Relaxed structures from a DFT study of Al on Si's site next to interstitial Ni in Si (Fd-3m)

They can include metastable forms and reference structures, such as a clean host or a free molecule. Learned potentials proposed many of the starting structures, and made any amorphous part.

A periodic cell (AlNiSi255, net moment 1 μB), relaxed in HSE06:
257
Lattice="-10.8781 10.8781 10.8781 10.8781 -10.8781 10.8781 10.8781 10.8781 -10.8781" pbc="T T T"
Si 9.517 6.799 -6.799
Si 6.805 9.512 -6.8
Si 12.229 9.511 -6.799
Si 9.516 12.236 -6.799
Si 5.44 5.44 -5.439
Si 10.874 5.443 -5.438
Si 8.161 8.157 -5.438
Si 13.596 8.157 -5.44
Si 5.449 10.869 -5.44
Si 10.877 10.877 -5.44
Si 4.081 4.08 -4.079
Si 9.516 4.082 -4.079
Si 14.959 4.079 -4.08
Si 6.798 6.801 -4.079
Si 12.238 6.798 -4.078
Si 9.52 9.517 -4.078
Si 6.801 12.235 -4.08
Si 4.09 14.951 -4.074
Si 5.441 2.719 -2.719
Si 10.874 2.725 -2.716
Si 16.319 2.719 -2.719
Si 8.158 5.442 -2.719
Si 13.601 5.439 -2.721
Si 5.435 8.161 -2.724
Si 10.881 8.159 -2.718
Si 2.72 10.877 -2.718
Si 8.159 10.878 -2.721
Si 5.446 13.593 -2.715
Si 2.748 16.313 -2.698
Si 4.079 1.359 -1.361
Si 9.516 1.361 -1.359
Si 14.957 1.361 -1.359
Si 6.799 4.081 -1.359
Si 12.24 4.082 -1.359
Si 4.057 6.803 -1.382
Si 9.519 6.799 -1.359
Si 1.358 9.518 -1.36
Si 6.796 9.519 -1.364
Si 4.081 12.236 -1.358
Si 1.363 14.954 -1.36
Si 5.44 0.003 0.001
Si 10.876 0.004 0.003
Si 2.71 2.717 -0.008
Si 8.164 2.726 0.006
Si 13.598 2.722 0.002
Si 5.411 5.445 -0.033
Si 10.891 5.452 0.002
Si 2.716 8.16 -0.002
Si 8.159 8.164 -0.006
Si -0.001 10.871 0.007
Si 5.439 10.876 0.002
Si 2.72 13.596 0.001
Si 0.01 16.313 0.006
Si 4.06 4.092 1.343
Si 6.766 6.796 1.318
Si 12.263 6.818 1.344
Si 9.52 9.55 1.328
Si 4.081 -1.359 1.361
Si 9.516 -1.357 1.36
Si 1.355 1.357 1.357
Si 6.797 1.368 1.364
Si 12.241 1.36 1.363
Si 17.677 1.359 1.358
Si -1.361 4.078 1.36
Si 9.553 4.07 1.362
Si 14.956 4.084 1.362
Si 1.347 6.803 1.352
Si 4.078 9.516 1.362
Si 1.358 12.238 1.36
Si 6.796 12.242 1.359
Si -1.356 14.957 1.363
Si 4.078 14.96 1.359
Si 1.364 17.679 1.362
Si 8.079 5.37 2.626
Si 10.922 8.231 2.647
Si 5.44 -2.72 2.721
Si 10.873 -2.717 2.723
Si 16.318 -2.721 2.72
Si 2.705 -0.013 2.717
Si 8.157 0.002 2.722
Si 13.603 -0.002 2.72
Si 19.036 -0.001 2.718
Si -0.003 2.716 2.719
Si 5.38 2.7 2.701
Si 10.896 2.716 2.741
Si 16.317 2.719 2.717
Si 2.699 5.44 2.71
Si 13.596 5.443 2.723
Si -0.008 8.16 2.718
Si 5.44 8.155 2.723
Si -2.721 10.878 2.722
Si 2.716 10.88 2.718
Si 8.159 10.884 2.714
Si 0 13.597 2.722
Si 5.435 13.602 2.717
Si -2.717 16.318 2.719
Si 2.72 16.319 2.721
Si -0.006 19.033 2.717
Si 4.08 -4.079 4.08
Si 9.517 -4.079 4.079
Si 14.958 -4.081 4.079
Si 6.799 -1.36 4.08
Si 12.242 -1.363 4.077
Si 4.056 1.342 4.081
Si 9.528 1.348 4.083
Si 14.974 1.345 4.079
Si 6.783 3.989 4.053
Si -4.08 4.078 4.078
Si 1.353 4.079 4.079
Si 12.274 4.059 4.101
Si -1.364 6.8 4.078
Si 4.048 6.809 4.069
Al 9.627 6.809 4.068
Si -4.08 9.518 4.081
Si 1.347 9.526 4.075
Si 6.766 9.56 4.082
Si -1.363 12.24 4.08
Si 4.057 12.26 4.075
Si -4.076 14.963 4.08
Si 1.353 14.966 4.08
Ni 7.437 6.184 4.693
Si 5.44 -5.439 5.438
Si 8.161 -2.719 5.438
Si 13.598 -2.722 5.437
Si 5.437 -0.002 5.437
Si 10.888 -0.007 5.443
Si -2.721 2.719 5.437
Si 2.714 2.718 5.437
Si 8.171 2.698 5.449
Si 13.626 2.698 5.443
Si -5.437 5.437 5.441
Si -0.005 5.443 5.435
Si 5.377 5.436 5.442
Si -2.721 8.159 5.44
Si 2.699 8.168 5.438
Si 13.596 8.155 5.435
Si -5.439 10.879 5.439
Si -0.006 10.883 5.441
Si 5.411 10.911 5.433
Si -2.721 13.6 5.44
Si 2.706 13.611 5.441
Si 10.942 5.386 5.492
Si 8.079 8.251 5.507
Si 6.802 -4.08 6.794
Si 12.231 -4.08 6.791
Si 4.078 -1.361 6.796
Si 9.522 -1.363 6.799
Si 14.956 -1.359 6.796
Si 6.803 1.347 6.802
Si 1.356 1.36 6.8
Si 12.242 1.359 6.802
Si -1.364 4.085 6.793
Si 4.078 4.056 6.822
Si 9.529 4.066 6.811
Si -4.08 6.8 6.8
Si 1.353 6.799 6.799
Si 12.274 6.777 6.819
Si -1.361 9.518 6.8
Si 4.06 9.535 6.786
Si 9.553 9.516 6.808
Si -4.079 12.238 6.799
Si 1.352 12.245 6.8
Si 6.799 12.237 6.797
Si 6.783 6.824 6.889
Si 13.585 -5.442 8.145
Si 5.446 -2.719 8.15
Si -0.004 2.729 8.149
Si 8.157 -5.44 8.156
Si 10.878 -2.722 8.159
Si 2.72 0.001 8.156
Si 8.163 -0.008 8.163
Si 5.454 2.708 8.17
Si 10.874 2.705 8.173
Si -2.721 5.441 8.159
Si 2.714 5.441 8.16
Si 8.171 5.429 8.18
Si 10.896 8.137 8.162
Si -5.439 8.161 8.159
Si -0.003 8.159 8.162
Si 5.38 8.177 8.178
Si -8.158 10.876 8.156
Si -2.72 10.879 8.159
Si 2.71 10.886 8.161
Si 8.164 10.872 8.152
Si 6.799 -6.799 9.519
Si 12.23 -6.8 9.511
Si 4.092 -4.078 9.506
Si 9.515 -4.08 9.516
Si 1.363 -1.357 9.517
Si 6.8 -1.363 9.518
Si 9.52 1.349 9.529
Si -1.361 1.374 9.504
Si 4.079 1.356 9.522
Si -4.077 4.08 9.521
Si 1.356 4.078 9.517
Si 6.803 4.075 9.531
Si -6.782 6.799 9.532
Si -1.362 6.799 9.52
Si 4.056 6.797 9.536
Si 9.528 6.795 9.53
Si -9.515 9.515 9.518
Si -4.079 9.52 9.519
Si 1.355 9.521 9.521
Si 6.797 9.514 9.51
Si 9.516 12.236 9.517
Si 8.158 -8.16 10.877
Si 5.44 -5.439 10.877
Si 10.872 -5.441 10.873
Si 2.741 -2.717 10.861
Si 8.157 -2.722 10.878
Si -0.001 0.023 10.855
Si 5.445 0 10.878
Si -2.719 2.721 10.878
Si 2.72 2.722 10.877
Si 8.163 2.715 10.886
Si -5.429 5.44 10.887
Si -0.001 5.439 10.879
Si 5.437 5.441 10.88
Si -8.154 8.158 10.88
Si -2.721 8.16 10.879
Si 2.705 8.161 10.891
Si 8.157 8.156 10.876
Si 5.44 10.877 10.875
Si 10.876 10.875 10.874
Si 6.798 -4.081 12.238
Si 4.087 -1.358 12.236
Si 9.513 -1.361 12.239
Si 1.362 1.361 12.235
Si 6.8 1.36 12.241
Si -1.358 4.078 12.239
Si 4.078 4.082 12.239
Si -4.074 6.799 12.244
Si 1.351 6.799 12.246
Si 6.799 6.798 12.238
Si 4.081 9.517 12.237
Si 9.515 9.518 12.235
Si 8.157 -5.441 13.597
Si 5.441 -2.72 13.598
Si 2.741 0.017 13.595
Si 0.003 2.718 13.597
Si 5.446 2.728 13.597
Si -2.717 5.438 13.599
Si 2.718 5.44 13.599
Si 1.385 -1.344 14.938
Si 4.082 -4.08 14.958
Si -1.359 1.359 14.957
Si 4.092 1.372 14.956
Si -4.08 4.079 14.956
Si 1.36 4.078 14.958
Si 0.013 -0.002 16.304
Si -2.72 2.719 16.314
Si 2.723 2.72 16.317
Si -0.004 5.438 16.313
Si 4.078 -1.362 17.673
Si 1.362 1.359 17.674
Si -1.362 4.078 17.674
Si -0.004 2.716 19.031

A periodic cell (AlNiSi255, charge -1), relaxed in HSE06:
257
Lattice="-10.8781 10.8781 10.8781 10.8781 -10.8781 10.8781 10.8781 10.8781 -10.8781" pbc="T T T"
Si 10.875 8.157 -8.157
Si 8.158 10.876 -8.159
Si 9.515 6.797 -6.797
Si 14.957 6.79 -6.791
Si 6.799 9.517 -6.799
Si 12.233 9.518 -6.795
Si 9.509 12.237 -6.791
Si 16.316 5.434 -5.433
Si 8.152 8.152 -5.434
Si 13.595 8.156 -5.437
Si 5.439 10.876 -5.439
Si 10.872 10.877 -5.435
Si 8.152 13.596 -5.435
Si 14.954 4.078 -4.076
Si 6.797 6.783 -4.076
Si 12.234 6.799 -4.079
Si 4.08 9.514 -4.08
Si 9.514 9.516 -4.078
Si 6.795 12.236 -4.077
Si 4.08 14.96 -4.076
Si 16.317 2.72 -2.72
Si 8.166 5.423 -2.714
Si 13.594 5.44 -2.718
Si 5.439 8.151 -2.72
Si 10.881 8.165 -2.717
Si 2.721 10.875 -2.721
Si 8.155 10.876 -2.718
Si 5.438 13.598 -2.72
Si 2.718 16.32 -2.718
Si 9.535 1.359 -1.361
Si 14.956 1.362 -1.363
Si 1.36 4.082 -1.357
Si 12.233 4.08 -1.359
Si 4.076 6.798 -1.357
Si 9.52 6.8 -1.37
Si 6.796 9.514 -1.359
Si 4.081 12.236 -1.362
Si 9.515 12.236 -1.359
Si 1.359 14.958 -1.36
Si 6.796 14.958 -1.363
Si 4.035 1.331 -1.316
Si 6.826 4.123 -1.317
Ni 6.268 1.89 -0.767
Si 0.004 -0.001 -0.001
Si 16.317 0.007 -0.006
Si 2.699 2.709 0.013
Si 8.228 2.743 0.028
Si 13.595 2.72 -0.001
Si 10.875 5.444 0.002
Si 16.316 5.433 -0.006
Si 5.449 5.459 0.013
Si 2.718 8.16 -0.001
Si 8.159 8.154 -0.001
Si 5.438 10.876 0.001
Si 2.725 13.598 -0.006
Si 8.151 13.597 -0.006
Si 2.713 19.039 0.002
Si 4.06 -1.375 1.395
Si 14.956 -1.349 1.351
Si 1.339 1.369 1.375
Si 6.797 1.361 1.403
Si 12.236 1.362 1.36
Si 17.678 1.36 1.359
Si -1.362 4.082 1.362
Si 4.087 4.071 1.351
Si 9.532 4.098 1.395
Si 14.956 4.078 1.358
Si 1.362 6.796 1.36
Si 6.788 6.819 1.375
Si 12.239 6.801 1.359
Si 4.076 9.52 1.362
Si 9.518 9.516 1.357
Si 1.367 12.239 1.35
Si 6.798 12.236 1.359
Si -1.363 14.958 1.361
Si 4.08 14.958 1.358
Si 1.357 17.675 1.359
Si -1.358 20.396 1.357
Si 5.436 -2.729 2.734
Si 16.315 -2.704 2.705
Si 2.707 0.011 2.73
Si 8.167 -0.009 2.707
Si 13.596 0.004 2.719
Si -0.015 2.72 2.733
Si 5.434 2.723 2.739
Si 10.886 2.722 2.733
Si 16.317 2.718 2.718
Si 2.727 5.431 2.713
Si 13.598 5.439 2.719
Si 8.147 5.451 2.73
Si 0.002 8.156 2.718
Si 5.437 8.173 2.733
Si 10.879 8.161 2.721
Si -2.716 10.874 2.715
Si 2.718 10.88 2.72
Si 8.16 10.878 2.72
Si 0.012 13.597 2.705
Si 5.44 13.598 2.718
Si -2.726 16.314 2.725
Si 2.719 16.316 2.719
Si 9.515 -4.078 4.079
Si 14.959 -4.06 4.057
Si 6.802 -1.358 4.076
Si 12.235 -1.357 4.079
Si 4.072 1.365 4.09
Si 9.516 1.356 4.076
Si 14.958 1.359 4.081
Si 1.359 4.08 4.078
Si 6.793 4.086 4.09
Si 12.246 4.079 4.087
Si 17.675 4.077 4.078
Si -1.36 6.799 4.08
Si 4.078 6.799 4.078
Si 9.518 6.803 4.084
Si 1.359 9.518 4.08
Si 6.798 9.527 4.087
Si -1.342 12.239 4.058
Si 4.08 12.239 4.078
Si -4.084 14.954 4.088
Si 1.359 14.958 4.077
Si 10.876 -5.436 5.435
Si 16.298 -5.418 5.418
Si 8.155 -2.717 5.44
Si 13.594 -2.718 5.435
Si 5.439 0 5.437
Si 10.875 0.003 5.44
Si 2.712 2.721 5.446
Si 8.158 2.719 5.437
Si 13.602 2.72 5.445
Si 0.001 5.438 5.438
Si 5.437 5.446 5.446
Si 10.88 5.441 5.441
Si 16.316 5.437 5.436
Si -2.718 8.161 5.438
Si 2.72 8.157 5.438
Si 8.159 8.164 5.443
Si -5.418 10.862 5.417
Si -0.003 10.876 5.438
Si 5.44 10.884 5.444
Si -2.704 13.575 5.417
Si 2.721 13.598 5.436
Si -0.004 16.313 5.441
Si 14.877 -6.72 6.743
Si 6.799 -4.081 6.8
Si 12.213 -4.055 6.8
Si 4.08 -1.361 6.797
Si 9.506 -1.348 6.799
Si 1.355 1.359 6.803
Si 6.794 1.364 6.798
Si 12.239 1.358 6.8
Si -1.36 4.077 6.798
Si 4.077 4.081 6.802
Si 9.519 4.078 6.797
Si -4.078 6.794 6.792
Si 1.365 6.793 6.799
Si 6.799 6.803 6.803
Si 12.237 6.802 6.799
Si -6.786 9.521 6.792
Si -1.354 9.512 6.808
Si 4.081 9.517 6.798
Si 9.52 9.522 6.8
Si -4.045 12.202 6.753
Si 1.364 12.236 6.792
Si 6.8 12.241 6.801
Si -1.363 14.943 6.792
Al -5.481 13.639 8.065
Si 10.885 -8.16 8.158
Si 8.161 -5.441 8.158
Si 13.564 -5.406 8.154
Si 5.438 -2.72 8.159
Si 10.86 -2.702 8.157
Si 2.722 0.002 8.158
Si 8.15 0.008 8.159
Si -0.003 2.718 8.161
Si 5.436 2.721 8.159
Si 10.878 2.719 8.159
Si -2.719 5.437 8.155
Si 2.721 5.437 8.162
Si 8.156 5.436 8.158
Si -5.436 8.15 8.151
Si 0.008 8.15 8.155
Si 5.44 8.161 8.161
Si 10.871 8.155 8.161
Si -8.143 10.87 8.164
Si -2.717 10.875 8.158
Si 2.721 10.877 8.155
Si 8.16 10.881 8.161
Si 0.008 13.594 8.151
Si 9.522 -9.517 9.519
Si 6.8 -6.802 9.516
Si 4.078 -4.079 9.518
Si 9.516 -4.078 9.518
Si 1.363 -1.356 9.517
Si 6.796 -1.359 9.519
Si 12.236 -1.358 9.518
Si 4.08 1.36 9.519
Si 9.517 1.362 9.519
Si 1.36 4.076 9.52
Si 6.798 4.078 9.519
Si -6.8 6.803 9.52
Si -1.355 6.792 9.515
Si 4.082 6.798 9.52
Si 9.514 6.795 9.517
Si -4.08 9.501 9.517
Si 1.366 9.513 9.515
Si 6.8 9.521 9.519
Si 12.237 9.516 9.508
Si 8.16 -8.158 10.879
Si 10.876 -5.438 10.877
Si 2.72 -2.716 10.879
Si 8.157 -2.721 10.876
Si 0.001 0 10.878
Si 5.438 0.001 10.879
Si 10.879 0.001 10.876
Si 2.72 2.718 10.879
Si 8.157 2.719 10.879
Si -5.44 5.441 10.877
Si 0 5.436 10.876
Si 5.44 5.438 10.879
Si 10.874 5.437 10.879
Si -2.716 8.149 10.872
Si 2.722 8.158 10.876
Si 8.158 8.157 10.878
Si -5.463 10.807 10.907
Si 0.009 10.874 10.872
Si 6.797 -4.087 12.229
Si 4.078 -1.358 12.239
Si 9.52 -1.362 12.234
Si 1.358 1.359 12.239
Si 6.799 1.359 12.239
Si -1.372 4.08 12.229
Si 4.08 4.078 12.239
Si -4.083 6.8 12.238
Si 1.36 6.798 12.235
Si 6.798 6.8 12.239
Si -1.354 9.512 12.226
Si 8.156 -5.438 13.598
Si 5.439 -2.732 13.583
Si 2.722 0.006 13.603
Si -0.016 2.721 13.583
Si 5.439 2.719 13.6
Si -2.724 5.44 13.597
Si 2.717 5.441 13.594
Si 0 8.158 13.596
Si 6.797 -1.378 14.936
Si 1.339 4.077 14.936
Si 4.078 -4.079 14.955
Si 1.361 -1.357 14.959
Si -1.359 1.359 14.957
Si 4.082 1.363 14.967
Si -4.08 4.078 14.959
Si 2.723 -2.716 16.319
Si 0.006 0.006 16.323
Si -2.718 2.719 16.317
Si 2.697 2.738 16.296
Si 1.375 1.36 17.68
Si -1.356 4.078 17.676

A periodic cell (AlNiSi255, net moment 1 μB), relaxed in DD-r2SCAN (8.5% exact exchange):
257
Lattice="-10.8755 10.8755 10.8755 10.8755 -10.8755 10.8755 10.8755 10.8755 -10.8755" pbc="T T T"
Si 8.156 10.874 -8.158
Si 9.515 6.798 -6.797
Si 6.803 9.51 -6.798
Si 12.228 9.51 -6.797
Si 9.515 12.233 -6.797
Si 5.439 5.439 -5.437
Si 10.872 5.442 -5.436
Si 8.16 8.155 -5.437
Si 13.593 8.155 -5.438
Si 5.448 10.866 -5.439
Si 4.08 4.079 -4.078
Si 9.514 4.081 -4.077
Si 14.955 4.078 -4.078
Si 6.797 6.799 -4.078
Si 12.236 6.797 -4.077
Si 9.518 9.515 -4.076
Si 6.8 12.233 -4.079
Si 4.09 14.948 -4.072
Si 5.44 2.719 -2.717
Si 10.872 2.725 -2.714
Si 16.315 2.717 -2.719
Si 8.156 5.441 -2.718
Si 13.598 5.438 -2.719
Si 5.434 8.159 -2.723
Si 10.879 8.157 -2.717
Si 2.721 10.873 -2.717
Si 8.158 10.876 -2.721
Si 5.446 13.591 -2.715
Si 2.748 16.309 -2.696
Si 4.078 1.359 -1.36
Si 9.514 1.365 -1.355
Si 14.954 1.36 -1.359
Si 6.798 4.082 -1.358
Si 12.236 4.082 -1.357
Si 4.056 6.802 -1.381
Si 9.517 6.798 -1.358
Si 6.794 9.518 -1.364
Si 4.08 12.234 -1.358
Si 1.365 14.95 -1.358
Si 5.439 0.005 0.003
Si 10.874 0.005 0.004
Si 2.71 2.717 -0.006
Si 8.162 2.731 0.011
Si 13.595 2.721 0.002
Si 19.032 2.715 -0.003
Si 5.409 5.444 -0.033
Si 10.888 5.452 0.005
Si 2.713 8.158 -0.003
Si 8.157 8.164 -0.007
Si -0.001 10.868 0.007
Si 5.437 10.875 0.001
Si 2.721 13.593 0.002
Si 0.011 16.309 0.007
Si 4.06 4.092 1.346
Si 6.761 6.801 1.317
Si 12.259 6.817 1.346
Si 9.518 9.546 1.33
Si 4.08 -1.358 1.361
Si 9.514 -1.356 1.36
Si 1.355 1.356 1.357
Si 6.796 1.37 1.367
Si 12.237 1.361 1.363
Si 17.673 1.358 1.356
Si 9.547 4.079 1.373
Si 14.953 4.082 1.361
Si 1.346 6.802 1.351
Si 4.073 9.517 1.359
Si 1.357 12.236 1.359
Si 6.794 12.24 1.358
Si -1.356 14.954 1.363
Si 4.078 14.957 1.359
Si 1.364 17.675 1.363
Si 8.064 5.38 2.636
Si 5.439 -2.719 2.721
Si 10.871 -2.716 2.722
Si 16.315 -2.72 2.719
Si 2.707 -0.011 2.717
Si 8.155 0.003 2.722
Si 13.599 -0.001 2.719
Si -0.003 2.716 2.718
Si 5.386 2.708 2.706
Si 10.892 2.718 2.742
Si 16.314 2.718 2.716
Si 2.697 5.44 2.709
Si 13.593 5.441 2.723
Si -0.008 8.158 2.718
Si 5.432 8.157 2.719
Si 10.913 8.223 2.653
Si -2.72 10.875 2.722
Si 2.713 10.879 2.718
Si 8.157 10.883 2.712
Si 0 13.595 2.722
Si 5.434 13.599 2.717
Si -2.717 16.315 2.719
Si 2.72 16.315 2.721
Si -0.004 19.03 2.717
Si 4.08 -4.078 4.08
Si 9.515 -4.078 4.078
Si 14.955 -4.08 4.078
Si 6.798 -1.359 4.079
Si 12.24 -1.363 4.076
Si 4.059 1.346 4.08
Si 9.526 1.347 4.083
Si 14.971 1.345 4.078
Si 6.787 3.997 4.066
Si -4.078 4.077 4.077
Si 1.353 4.078 4.079
Si 12.272 4.058 4.101
Si -1.364 6.799 4.077
Si 4.044 6.809 4.066
Al 9.62 6.801 4.075
Si -4.078 9.516 4.08
Si 1.346 9.525 4.074
Si 6.761 9.559 4.075
Si -1.363 12.238 4.08
Si 4.056 12.257 4.074
Si -4.075 14.959 4.079
Si 1.353 14.962 4.079
Ni 7.427 6.173 4.702
Si 5.439 -5.438 5.437
Si 8.159 -2.718 5.436
Si 13.596 -2.721 5.436
Si -0.001 -0.001 5.438
Si 5.436 -0.001 5.436
Si 10.886 -0.007 5.442
Si -2.719 2.719 5.436
Si 2.714 2.718 5.437
Si 13.624 2.697 5.442
Si -5.435 5.436 5.439
Si -0.005 5.441 5.435
Si 5.375 5.439 5.436
Si -2.72 8.158 5.44
Si 2.697 8.167 5.436
Si 13.593 8.153 5.434
Si -5.437 10.877 5.438
Si -0.007 10.881 5.441
Si 5.409 10.908 5.431
Si -2.72 13.597 5.439
Si 2.706 13.607 5.44
Si 8.172 2.695 5.451
Si 10.941 5.381 5.494
Si 8.064 8.24 5.496
Si 6.801 -4.078 6.792
Si 12.228 -4.079 6.789
Si 4.078 -1.36 6.795
Si 9.52 -1.362 6.797
Si 14.954 -1.359 6.794
Si 6.802 1.346 6.803
Si 1.357 1.361 6.799
Si 12.24 1.358 6.801
Si -1.363 4.084 6.792
Si 4.08 4.058 6.817
Si 9.53 4.062 6.814
Si -4.078 6.799 6.799
Si 1.353 6.797 6.798
Si 12.272 6.775 6.818
Si -1.361 9.518 6.8
Si 4.06 9.53 6.784
Si 9.547 9.503 6.797
Si -4.078 12.235 6.798
Si 1.352 12.241 6.799
Si 6.798 12.233 6.794
Si 6.787 6.81 6.878
Si 13.582 -5.44 8.144
Si 5.445 -2.718 8.148
Si -0.004 2.728 8.148
Si 8.162 10.865 8.145
Si 8.155 -5.439 8.154
Si 10.875 -2.722 8.156
Si 2.72 0.001 8.155
Si 8.162 -0.008 8.162
Si 5.452 2.709 8.167
Si 10.875 2.702 8.173
Si -2.719 5.44 8.157
Si 2.714 5.439 8.158
Si 8.172 5.424 8.181
Si 10.892 8.133 8.158
Si -5.437 8.16 8.158
Si -0.003 8.158 8.16
Si 5.386 8.169 8.168
Si -8.156 10.873 8.154
Si -2.719 10.879 8.16
Si 2.71 10.882 8.159
Si 6.798 -6.798 9.516
Si 12.228 -6.799 9.51
Si 4.091 -4.077 9.505
Si 9.513 -4.079 9.513
Si 1.363 -1.357 9.515
Si 6.799 -1.363 9.516
Si 12.232 -1.359 9.515
Si 9.518 1.348 9.528
Si -1.36 1.373 9.502
Si 4.079 1.357 9.519
Si -4.075 4.08 9.519
Si 1.357 4.077 9.515
Si 6.802 4.073 9.53
Si -6.78 6.798 9.531
Si -1.361 6.798 9.518
Si 4.059 6.796 9.53
Si 9.526 6.792 9.529
Si -9.514 9.512 9.514
Si -4.078 9.519 9.518
Si 1.355 9.519 9.519
Si 6.796 9.509 9.505
Si 9.514 12.23 9.511
Si 5.439 -5.438 10.874
Si 10.869 -5.44 10.87
Si 2.74 -2.716 10.86
Si 8.155 -2.722 10.876
Si -0.001 0.022 10.854
Si 5.444 0 10.875
Si -2.717 2.721 10.875
Si 2.72 2.721 10.875
Si 8.162 2.713 10.884
Si -5.427 5.439 10.885
Si -0.001 5.438 10.876
Si 5.436 5.439 10.877
Si -8.152 8.157 10.877
Si -2.719 8.158 10.877
Si 2.707 8.159 10.886
Si 8.155 8.154 10.873
Si 5.439 10.872 10.871
Si 10.874 10.872 10.871
Si 9.515 -6.8 12.234
Si 6.797 -4.08 12.235
Si 4.087 -1.357 12.233
Si 9.51 -1.361 12.237
Si 1.363 1.36 12.233
Si 6.799 1.36 12.239
Si -1.357 4.077 12.236
Si 4.078 4.081 12.235
Si -4.072 6.798 12.241
Si 1.352 6.797 12.241
Si 6.798 6.797 12.235
Si 4.08 9.514 12.234
Si 9.514 9.516 12.232
Si 8.155 -5.44 13.593
Si 5.44 -2.719 13.595
Si 2.74 0.015 13.592
Si 0.003 2.717 13.594
Si 5.445 2.727 13.594
Si -2.715 5.437 13.596
Si 2.718 5.438 13.596
Si 1.384 -1.346 14.934
Si 4.082 -4.079 14.955
Si -1.358 1.358 14.953
Si 4.091 1.371 14.953
Si -4.079 4.078 14.953
Si 1.36 4.077 14.954
Si 0.012 -0.005 16.3
Si -2.719 2.718 16.31
Si 2.722 2.719 16.313
Si -0.003 5.436 16.309
Si 4.077 -1.361 17.669
Si 1.361 1.357 17.669
Si -1.362 4.077 17.67
Si -0.003 2.714 19.026
